Relaxed structures from a DFT study of Sb on Si's site in NiSi (Pnma)

They can include metastable forms and reference structures, such as a clean host or a free molecule. Learned potentials proposed many of the starting structures, and made any amorphous part.

A periodic cell (Ni48SbSi47), relaxed in PBEsol:
96
Lattice="0 0 -11.022 0 -10.0772 -5.511 -10.1986 0 -5.511" pbc="T T T"
Ni -10.14 -9.231 -21.005
Si -9.289 -9.235 -18.807
Si -9.293 -5.886 -18.812
Ni -7.705 -7.551 -18.263
Ni -5.15 -7.558 -17.564
Si -6.772 -9.208 -16.998
Si -6.739 -5.88 -17.021
Si -8.568 -7.563 -16.063
Si -3.464 -7.552 -16.05
Si -8.561 -4.206 -16.056
Si -8.562 -0.833 -16.056
Ni -10.151 -9.229 -15.51
Ni -5.059 -9.217 -15.492
Ni -10.14 -5.886 -15.495
Ni -5.051 -5.874 -15.511
Ni -10.142 -2.519 -15.496
Ni -7.605 -9.23 -14.807
Ni -2.498 -9.222 -14.796
Ni -7.618 -5.903 -14.817
Ni -2.499 -5.87 -14.82
Ni -7.611 -2.519 -14.817
Si -6.013 -7.552 -14.254
Si -0.913 -7.551 -14.255
Si -6.082 -4.242 -14.3
Si -6.081 -0.798 -14.3
Si -9.293 -9.231 -13.301
Si -4.194 -9.23 -13.3
Si -9.289 -5.882 -13.296
Si -4.19 -5.896 -13.313
Si -9.292 -2.519 -13.298
Sb -4.159 -2.52 -13.247
Ni -7.705 -7.567 -12.752
Ni -2.597 -7.555 -12.743
Ni -2.522 -4.298 -12.719
Ni -7.71 -4.198 -12.739
Ni -7.71 -0.841 -12.738
Ni -2.523 -0.741 -12.718
Ni -5.15 -7.558 -12.053
Ni -0.051 -7.563 -12.056
Ni -0.039 -4.202 -12.056
Ni -5.208 -4.312 -11.996
Ni -5.208 -0.728 -11.996
Si -6.739 -9.236 -11.509
Si -1.64 -9.24 -11.51
Si -6.773 -5.909 -11.487
Si -1.621 -5.918 -11.464
Si -6.76 -2.52 -11.48
Si -1.616 -2.519 -11.5
Si -8.568 -7.555 -10.552
Si -3.464 -7.564 -10.539
Si -8.567 -4.205 -10.533
Si -3.464 -4.226 -10.527
Si -8.567 -0.834 -10.532
Si -3.464 -0.813 -10.525
Ni -5.051 -9.242 -9.999
Ni -10.15 -5.888 -10
Ni -5.059 -5.899 -9.982
Ni -10.138 -2.519 -10.001
Ni -5.057 -2.52 -9.993
Ni -7.618 -9.214 -9.305
Ni -2.5 -9.247 -9.308
Ni -7.605 -5.887 -9.296
Ni -2.498 -5.894 -9.286
Ni -7.604 -2.519 -9.292
Ni -2.507 -2.52 -9.314
Si -6.017 -4.205 -8.756
Si -0.909 -4.202 -8.757
Si -6.017 -0.835 -8.755
Si -0.91 -0.838 -8.756
Si -6.014 -7.564 -8.743
Si -0.913 -7.565 -8.744
Si -4.191 -9.22 -7.801
Si -4.194 -5.887 -7.79
Si -9.289 -2.519 -7.786
Si -4.19 -2.52 -7.795
Ni -2.601 -4.21 -7.261
Ni -2.601 -0.83 -7.26
Ni -2.598 -7.561 -7.232
Ni -7.705 -4.208 -7.242
Ni -7.705 -0.831 -7.242
Ni -5.155 -4.202 -6.558
Ni -5.155 -0.837 -6.557
Ni -0.051 -7.553 -6.546
Ni -0.042 -4.205 -6.55
Ni -0.042 -0.834 -6.549
Si -1.613 -2.52 -6.053
Si -1.62 -9.198 -5.953
Si -1.639 -5.877 -5.999
Si -6.762 -2.52 -6.02
Si -3.455 -4.2 -5.074
Si -3.455 -0.841 -5.073
Ni -5.089 -2.52 -4.54
Ni -2.417 -2.521 -3.891
Si -0.882 -4.211 -3.251
Si -0.884 -0.829 -3.25
Ni -0.039 -0.837 -1.034
